Relaxed structures from a DFT study of EtOH adsorbed on bare Ta(110)

They can include metastable forms and reference structures, such as a clean host or a free molecule. Learned potentials proposed many of the starting structures, and made any amorphous part.

A slab (C2H6OTa64), relaxed in r2SCAN+rVV10 with the first 32 atoms held:
73
Lattice="11.4097 0 0 -3.8032 10.7572 0 0 0 28" pbc="T T F"
Ta 0.951 1.345 5
Ta 3.803 1.345 5
Ta 6.656 1.345 5
Ta 9.508 1.345 5
Ta 0 4.034 5
Ta 2.852 4.034 5
Ta 5.705 4.034 5
Ta 8.557 4.034 5
Ta -0.951 6.723 5
Ta 1.902 6.723 5
Ta 4.754 6.723 5
Ta 7.606 6.723 5
Ta -1.902 9.412 5
Ta 0.951 9.412 5
Ta 3.803 9.412 5
Ta 6.656 9.412 5
Ta 0 0 7.329
Ta 2.852 0 7.329
Ta 5.705 0 7.329
Ta 8.557 0 7.329
Ta -0.951 2.689 7.329
Ta 1.902 2.689 7.329
Ta 4.754 2.689 7.329
Ta 7.606 2.689 7.329
Ta -1.902 5.379 7.329
Ta 0.951 5.379 7.329
Ta 3.803 5.379 7.329
Ta 6.656 5.379 7.329
Ta -2.852 8.068 7.329
Ta 0 8.068 7.329
Ta 2.852 8.068 7.329
Ta 5.705 8.068 7.329
Ta 0.954 1.346 9.647
Ta 3.804 1.345 9.648
Ta 6.656 1.346 9.648
Ta 9.505 1.344 9.648
Ta -0.008 4.03 9.632
Ta 2.86 4.027 9.644
Ta 5.699 4.033 9.649
Ta 8.55 4.028 9.644
Ta -0.949 6.723 9.646
Ta 7.605 6.724 9.645
Ta -1.893 9.42 9.643
Ta 0.955 9.415 9.648
Ta 6.665 9.418 9.635
Ta 1.901 6.73 9.673
Ta 4.753 6.716 9.673
Ta 3.794 9.416 9.652
Ta 0.857 5.378 11.84
Ta 5.803 8.077 11.841
Ta 0.001 -0.001 11.887
Ta 2.833 0.02 11.888
Ta -0.949 2.693 11.886
Ta 1.923 2.695 11.885
Ta 4.753 2.703 11.896
Ta 7.629 2.673 11.888
Ta 3.812 5.334 11.942
Ta 6.646 5.367 11.887
Ta 9.497 5.371 11.886
Ta -2.838 8.077 11.885
Ta -0.001 8.093 11.886
Ta 2.834 8.114 11.947
Ta 1.903 10.751 11.892
Ta 4.736 10.751 11.886
O 3.399 6.72 13.807
H 4.325 6.894 14.074
H 1.602 6.17 14.605
C 2.574 6.458 15.013
H 2.039 8.514 15.309
H 3.026 5.6 15.513
C 2.497 7.692 15.864
H 3.485 8.005 16.206
H 1.885 7.482 16.743

A slab (C2H6OTa64), relaxed in r2SCAN+rVV10 with the first 32 atoms held:
73
Lattice="11.4097 0 0 -3.8032 10.7572 0 0 0 28" pbc="T T F"
Ta 0.951 1.345 5
Ta 3.803 1.345 5
Ta 6.656 1.345 5
Ta 9.508 1.345 5
Ta 0 4.034 5
Ta 2.852 4.034 5
Ta 5.705 4.034 5
Ta 8.557 4.034 5
Ta -0.951 6.723 5
Ta 1.902 6.723 5
Ta 4.754 6.723 5
Ta 7.606 6.723 5
Ta -1.902 9.412 5
Ta 0.951 9.412 5
Ta 3.803 9.412 5
Ta 6.656 9.412 5
Ta 0 0 7.329
Ta 2.852 0 7.329
Ta 5.705 0 7.329
Ta 8.557 0 7.329
Ta -0.951 2.689 7.329
Ta 1.902 2.689 7.329
Ta 4.754 2.689 7.329
Ta 7.606 2.689 7.329
Ta -1.902 5.379 7.329
Ta 0.951 5.379 7.329
Ta 3.803 5.379 7.329
Ta 6.656 5.379 7.329
Ta -2.852 8.068 7.329
Ta 0 8.068 7.329
Ta 2.852 8.068 7.329
Ta 5.705 8.068 7.329
Ta 0.95 1.345 9.649
Ta 6.658 1.348 9.643
Ta 9.507 1.345 9.641
Ta 0.001 4.036 9.642
Ta 2.85 4.031 9.643
Ta 8.557 4.034 9.649
Ta -0.953 6.721 9.643
Ta 0.956 9.408 9.649
Ta 6.657 9.415 9.644
Ta 3.808 1.339 9.652
Ta 5.699 4.04 9.653
Ta 1.907 6.729 9.662
Ta 4.749 6.726 9.652
Ta 7.599 6.726 9.652
Ta -1.895 9.41 9.654
Ta 3.798 9.405 9.668
Ta 2.829 0.018 11.892
Ta 5.703 0.006 11.863
Ta 11.405 0.004 11.894
Ta -0.95 2.691 11.878
Ta 1.899 2.691 11.893
Ta 4.754 2.685 11.891
Ta 7.611 2.687 11.894
Ta -1.899 5.377 11.893
Ta 0.961 5.394 11.863
Ta 3.808 5.364 11.866
Ta 6.68 5.364 11.893
Ta -0.012 8.071 11.864
Ta 5.711 8.07 11.867
Ta 8.554 8.067 11.891
Ta 4.747 10.754 11.862
Ta 2.842 8.054 12.129
O 2.92 8.143 14.313
H 3.292 8.984 14.617
H 1.957 6.481 14.954
H 0.313 8.348 15.064
C 2.234 7.439 15.396
C 1.036 8.215 15.873
H 2.971 7.27 16.183
H 1.321 9.2 16.249
H 0.547 7.669 16.682

A slab (C2H6OTa64), relaxed in r2SCAN+rVV10 with the first 32 atoms held:
73
Lattice="11.4097 0 0 -3.8032 10.7572 0 0 0 28" pbc="T T F"
Ta 0.951 1.345 5
Ta 3.803 1.345 5
Ta 6.656 1.345 5
Ta 9.508 1.345 5
Ta 0 4.034 5
Ta 2.852 4.034 5
Ta 5.705 4.034 5
Ta 8.557 4.034 5
Ta -0.951 6.723 5
Ta 1.902 6.723 5
Ta 4.754 6.723 5
Ta 7.606 6.723 5
Ta -1.902 9.412 5
Ta 0.951 9.412 5
Ta 3.803 9.412 5
Ta 6.656 9.412 5
Ta 0 0 7.329
Ta 2.852 0 7.329
Ta 5.705 0 7.329
Ta 8.557 0 7.329
Ta -0.951 2.689 7.329
Ta 1.902 2.689 7.329
Ta 4.754 2.689 7.329
Ta 7.606 2.689 7.329
Ta -1.902 5.379 7.329
Ta 0.951 5.379 7.329
Ta 3.803 5.379 7.329
Ta 6.656 5.379 7.329
Ta -2.852 8.068 7.329
Ta 0 8.068 7.329
Ta 2.852 8.068 7.329
Ta 5.705 8.068 7.329
Ta 0.95 1.345 9.641
Ta 3.801 1.342 9.644
Ta 9.507 1.345 9.649
Ta -0.003 4.03 9.643
Ta 1.907 6.72 9.649
Ta 7.608 6.726 9.643
Ta -1.903 9.413 9.649
Ta 3.805 9.415 9.643
Ta 6.653 9.41 9.642
Ta 6.65 1.351 9.653
Ta 2.858 4.041 9.669
Ta 5.7 4.038 9.652
Ta 8.55 4.037 9.654
Ta -0.944 6.721 9.652
Ta 4.75 6.716 9.662
Ta 0.956 9.408 9.653
Ta 2.847 0.002 11.894
Ta 5.704 0.003 11.891
Ta -0.948 2.686 11.895
Ta 1.902 2.695 11.861
Ta 4.753 2.683 11.866
Ta 7.628 2.671 11.893
Ta -1.897 5.381 11.891
Ta 0.944 5.378 11.862
Ta 6.669 5.379 11.867
Ta -0.026 8.084 11.892
Ta 2.845 8.079 11.864
Ta 5.693 8.052 11.864
Ta 8.554 8.069 11.893
Ta 4.756 10.755 11.894
Ta 7.605 10.756 11.878
Ta 3.812 5.393 12.13
O 3.734 5.28 14.314
H 3.09 4.617 14.601
H 4.853 6.832 14.974
H 2.476 7.578 15.04
C 4.081 6.193 15.403
C 2.879 6.975 15.858
H 4.519 5.587 16.198
H 2.088 6.318 16.225
H 3.166 7.647 16.669

A slab (C2H6OTa64), relaxed in r2SCAN+rVV10 with the first 32 atoms held:
73
Lattice="11.4097 0 0 -3.8032 10.7572 0 0 0 28" pbc="T T F"
Ta 0.951 1.345 5
Ta 3.803 1.345 5
Ta 6.656 1.345 5
Ta 9.508 1.345 5
Ta 0 4.034 5
Ta 2.852 4.034 5
Ta 5.705 4.034 5
Ta 8.557 4.034 5
Ta -0.951 6.723 5
Ta 1.902 6.723 5
Ta 4.754 6.723 5
Ta 7.606 6.723 5
Ta -1.902 9.412 5
Ta 0.951 9.412 5
Ta 3.803 9.412 5
Ta 6.656 9.412 5
Ta 0 0 7.329
Ta 2.852 0 7.329
Ta 5.705 0 7.329
Ta 8.557 0 7.329
Ta -0.951 2.689 7.329
Ta 1.902 2.689 7.329
Ta 4.754 2.689 7.329
Ta 7.606 2.689 7.329
Ta -1.902 5.379 7.329
Ta 0.951 5.379 7.329
Ta 3.803 5.379 7.329
Ta 6.656 5.379 7.329
Ta -2.852 8.068 7.329
Ta 0 8.068 7.329
Ta 2.852 8.068 7.329
Ta 5.705 8.068 7.329
Ta 0.96 1.34 9.649
Ta 9.521 1.337 9.639
Ta 3.802 1.351 9.647
Ta 0.011 4.034 9.638
Ta 2.852 4.043 9.64
Ta -0.96 6.728 9.645
Ta 1.879 6.738 9.645
Ta 7.608 6.719 9.643
Ta 0.931 9.424 9.648
Ta 3.783 9.419 9.649
Ta 6.651 9.404 9.641
Ta 6.652 1.348 9.654
Ta 5.709 4.033 9.657
Ta 8.568 4.028 9.651
Ta 4.746 6.73 9.672
Ta -1.911 9.414 9.651
Ta 2.834 0.027 11.889
Ta 5.658 0.033 11.895
Ta 7.672 2.639 11.886
Ta -0.9 2.687 11.878
Ta 1.919 2.708 11.875
Ta 4.774 2.733 11.931
Ta 6.741 5.299 11.882
Ta -1.875 5.361 11.89
Ta 0.914 5.405 11.878
Ta 3.775 5.412 11.927
Ta 8.53 8.03 11.894
Ta -0.051 8.106 11.902
Ta 2.746 8.129 11.908
Ta 5.685 8.083 11.947
Ta 4.745 10.748 11.853
Ta 7.604 10.719 11.877
H 5.195 4.445 12.966
O 4.222 7.128 13.226
C 4.229 6.987 14.689
H 3.441 6.267 14.928
H 5.199 6.557 14.949
H 3.029 8.736 15.07
H 4.777 9.029 15.1
C 3.994 8.313 15.359
H 3.998 8.17 16.442

A slab (C2H6OTa64), relaxed in rev-vdW-DF2 with the first 32 atoms held:
73
Lattice="11.4314 0 0 -3.8105 10.7776 0 0 0 28.0532" pbc="T T F"
Ta 0.953 1.348 5.01
Ta 3.81 1.348 5.01
Ta 6.669 1.348 5.01
Ta 9.526 1.348 5.01
Ta 0 4.042 5.01
Ta 2.857 4.042 5.01
Ta 5.716 4.042 5.01
Ta 8.573 4.042 5.01
Ta -0.953 6.736 5.01
Ta 1.906 6.736 5.01
Ta 4.763 6.736 5.01
Ta 7.621 6.736 5.01
Ta -1.906 9.43 5.01
Ta 0.953 9.43 5.01
Ta 3.81 9.43 5.01
Ta 6.669 9.43 5.01
Ta 0 0 7.343
Ta 2.857 0 7.343
Ta 5.716 0 7.343
Ta 8.573 0 7.343
Ta -0.953 2.694 7.343
Ta 1.906 2.694 7.343
Ta 4.763 2.694 7.343
Ta 7.621 2.694 7.343
Ta -1.906 5.389 7.343
Ta 0.953 5.389 7.343
Ta 3.81 5.389 7.343
Ta 6.669 5.389 7.343
Ta -2.857 8.083 7.343
Ta 0 8.083 7.343
Ta 2.857 8.083 7.343
Ta 5.716 8.083 7.343
Ta 0.956 1.347 9.665
Ta 3.812 1.347 9.667
Ta 6.668 1.349 9.668
Ta 9.523 1.348 9.666
Ta -0.007 4.038 9.652
Ta 2.866 4.036 9.663
Ta 5.709 4.043 9.669
Ta 8.567 4.037 9.663
Ta -0.951 6.736 9.664
Ta 1.906 6.743 9.686
Ta 4.76 6.729 9.69
Ta 7.62 6.736 9.663
Ta -1.897 9.437 9.662
Ta 0.957 9.431 9.668
Ta 3.799 9.433 9.673
Ta 6.677 9.435 9.654
Ta 0.004 -0.001 11.905
Ta 2.842 0.016 11.906
Ta -0.953 2.698 11.903
Ta 1.923 2.7 11.903
Ta 4.759 2.71 11.912
Ta 7.64 2.683 11.906
Ta 0.877 5.386 11.86
Ta 6.658 5.385 11.907
Ta 9.517 5.382 11.903
Ta -2.841 8.09 11.903
Ta 0.003 8.1 11.907
Ta 5.805 8.097 11.861
Ta 1.909 10.768 11.908
Ta 4.749 10.773 11.903
Ta 3.817 5.348 11.962
Ta 2.833 8.122 11.966
O 3.441 6.746 13.855
H 4.388 6.921 14.098
H 1.651 6.187 14.684
C 2.627 6.506 15.08
H 2.058 8.573 15.326
H 3.099 5.665 15.607
C 2.531 7.765 15.904
H 3.521 8.104 16.243
H 1.916 7.566 16.794

A slab (C2H6OTa64), relaxed in vdW-DF2 with the first 32 atoms held:
73
Lattice="11.7143 0 0 -3.9048 11.0444 0 0 0 28.7476" pbc="T T F"
Ta 0.976 1.381 5.134
Ta 3.905 1.381 5.134
Ta 6.834 1.381 5.134
Ta 9.762 1.381 5.134
Ta 0 4.142 5.134
Ta 2.928 4.142 5.134
Ta 5.857 4.142 5.134
Ta 8.786 4.142 5.134
Ta -0.976 6.902 5.134
Ta 1.953 6.902 5.134
Ta 4.881 6.902 5.134
Ta 7.809 6.902 5.134
Ta -1.953 9.663 5.134
Ta 0.976 9.663 5.134
Ta 3.905 9.663 5.134
Ta 6.834 9.663 5.134
Ta 0 0 7.525
Ta 2.928 0 7.525
Ta 5.857 0 7.525
Ta 8.786 0 7.525
Ta -0.976 2.761 7.525
Ta 1.953 2.761 7.525
Ta 4.881 2.761 7.525
Ta 7.809 2.761 7.525
Ta -1.953 5.523 7.525
Ta 0.976 5.523 7.525
Ta 3.905 5.523 7.525
Ta 6.834 5.523 7.525
Ta -2.928 8.283 7.525
Ta 0 8.283 7.525
Ta 2.928 8.283 7.525
Ta 5.857 8.283 7.525
Ta 0.98 1.38 9.905
Ta 3.905 1.381 9.904
Ta 6.834 1.381 9.906
Ta 9.758 1.382 9.905
Ta -0.008 4.138 9.89
Ta 2.937 4.136 9.902
Ta 5.849 4.143 9.907
Ta 8.778 4.138 9.899
Ta -0.974 6.901 9.903
Ta 1.952 6.911 9.928
Ta 4.879 6.894 9.933
Ta 7.808 6.904 9.902
Ta -1.944 9.67 9.899
Ta 0.982 9.665 9.905
Ta 3.893 9.667 9.911
Ta 6.843 9.669 9.892
Ta 0.889 5.517 12.149
Ta 2.908 0.017 12.192
Ta -0.976 2.766 12.193
Ta 1.973 2.768 12.192
Ta 4.876 2.779 12.201
Ta 7.832 2.75 12.192
Ta 3.916 5.462 12.249
Ta 6.82 5.517 12.195
Ta 9.748 5.512 12.193
Ta -2.909 8.293 12.193
Ta 0.009 8.3 12.195
Ta 2.897 8.34 12.25
Ta 5.958 8.3 12.151
Ta -3.902 11.041 12.195
Ta 1.956 11.031 12.198
Ta 4.863 11.042 12.192
O 3.543 6.918 14.24
H 4.478 7.101 14.487
H 1.761 6.371 15.129
C 2.737 6.672 15.504
H 2.202 8.747 15.806
H 3.213 5.83 16.008
C 2.677 7.931 16.353
H 3.674 8.25 16.666
H 2.088 7.725 17.25

A slab (C2H6OTa64), relaxed in rev-vdW-DF2 with the first 32 atoms held:
73
Lattice="11.4314 0 0 -3.8105 10.7776 0 0 0 28.0532" pbc="T T F"
Ta 0.953 1.348 5.01
Ta 3.81 1.348 5.01
Ta 6.669 1.348 5.01
Ta 9.526 1.348 5.01
Ta 0 4.042 5.01
Ta 2.857 4.042 5.01
Ta 5.716 4.042 5.01
Ta 8.573 4.042 5.01
Ta -0.953 6.736 5.01
Ta 1.906 6.736 5.01
Ta 4.763 6.736 5.01
Ta 7.621 6.736 5.01
Ta -1.906 9.43 5.01
Ta 0.953 9.43 5.01
Ta 3.81 9.43 5.01
Ta 6.669 9.43 5.01
Ta 0 0 7.343
Ta 2.857 0 7.343
Ta 5.716 0 7.343
Ta 8.573 0 7.343
Ta -0.953 2.694 7.343
Ta 1.906 2.694 7.343
Ta 4.763 2.694 7.343
Ta 7.621 2.694 7.343
Ta -1.906 5.389 7.343
Ta 0.953 5.389 7.343
Ta 3.81 5.389 7.343
Ta 6.669 5.389 7.343
Ta -2.857 8.083 7.343
Ta 0 8.083 7.343
Ta 2.857 8.083 7.343
Ta 5.716 8.083 7.343
Ta 0.962 1.343 9.666
Ta 6.665 1.35 9.673
Ta 9.538 1.338 9.658
Ta 3.811 1.352 9.662
Ta 0.012 4.041 9.658
Ta 2.859 4.049 9.658
Ta 5.72 4.04 9.679
Ta 8.584 4.036 9.671
Ta -0.961 6.74 9.663
Ta 4.756 6.741 9.696
Ta 7.622 6.732 9.664
Ta 1.884 6.75 9.666
Ta -1.912 9.431 9.667
Ta 0.935 9.441 9.666
Ta 3.792 9.436 9.668
Ta 6.665 9.42 9.657
Ta 2.843 0.028 11.905
Ta 5.674 0.029 11.912
Ta 7.685 2.644 11.905
Ta -0.904 2.688 11.896
Ta 1.926 2.716 11.893
Ta 4.785 2.729 11.948
Ta 6.753 5.312 11.907
Ta -1.876 5.371 11.907
Ta 0.923 5.414 11.898
Ta 8.548 8.048 11.912
Ta -0.047 8.118 11.918
Ta 2.754 8.144 11.926
Ta 7.618 10.738 11.893
Ta 4.757 10.765 11.875
Ta 3.788 5.416 11.951
Ta 5.706 8.09 11.968
H 5.204 4.448 12.997
O 4.217 7.148 13.263
C 4.222 7.022 14.733
H 3.363 6.38 14.988
H 5.154 6.496 14.992
H 3.197 8.892 15.123
H 4.978 9.015 15.119
C 4.128 8.374 15.399
H 4.139 8.236 16.491

A slab (C2H6OTa64), relaxed in vdW-DF2 with the first 32 atoms held:
73
Lattice="11.7143 0 0 -3.9048 11.0444 0 0 0 28.7476" pbc="T T F"
Ta 0.976 1.381 5.134
Ta 3.905 1.381 5.134
Ta 6.834 1.381 5.134
Ta 9.762 1.381 5.134
Ta 0 4.142 5.134
Ta 2.928 4.142 5.134
Ta 5.857 4.142 5.134
Ta 8.786 4.142 5.134
Ta -0.976 6.902 5.134
Ta 1.953 6.902 5.134
Ta 4.881 6.902 5.134
Ta 7.809 6.902 5.134
Ta -1.953 9.663 5.134
Ta 0.976 9.663 5.134
Ta 3.905 9.663 5.134
Ta 6.834 9.663 5.134
Ta 0 0 7.525
Ta 2.928 0 7.525
Ta 5.857 0 7.525
Ta 8.786 0 7.525
Ta -0.976 2.761 7.525
Ta 1.953 2.761 7.525
Ta 4.881 2.761 7.525
Ta 7.809 2.761 7.525
Ta -1.953 5.523 7.525
Ta 0.976 5.523 7.525
Ta 3.905 5.523 7.525
Ta 6.834 5.523 7.525
Ta -2.928 8.283 7.525
Ta 0 8.283 7.525
Ta 2.928 8.283 7.525
Ta 5.857 8.283 7.525
Ta 0.986 1.375 9.907
Ta 3.906 1.387 9.902
Ta 6.83 1.383 9.91
Ta 9.774 1.372 9.896
Ta 0.012 4.141 9.895
Ta 2.929 4.15 9.895
Ta 5.86 4.141 9.914
Ta 8.796 4.136 9.909
Ta -0.985 6.906 9.901
Ta 1.93 6.918 9.905
Ta 4.873 6.909 9.935
Ta 7.81 6.898 9.902
Ta -1.961 9.664 9.908
Ta 0.958 9.675 9.906
Ta 3.885 9.669 9.907
Ta 6.83 9.653 9.896
Ta 2.913 0.034 12.192
Ta 5.815 0.034 12.201
Ta 7.879 2.708 12.191
Ta -0.922 2.754 12.184
Ta 1.977 2.788 12.181
Ta 4.904 2.81 12.238
Ta 6.925 5.437 12.192
Ta -1.924 5.501 12.195
Ta 0.946 5.549 12.186
Ta 3.874 5.55 12.235
Ta 8.749 8.241 12.201
Ta -0.051 8.321 12.206
Ta 2.804 8.353 12.215
Ta 4.875 11.032 12.16
Ta 7.804 10.997 12.184
Ta 5.851 8.294 12.26
H 5.315 4.577 13.28
O 4.31 7.338 13.587
C 4.31 7.194 15.082
H 3.44 6.58 15.326
H 5.22 6.644 15.328
H 3.345 9.089 15.523
H 5.117 9.162 15.52
C 4.255 8.544 15.781
H 4.264 8.379 16.862
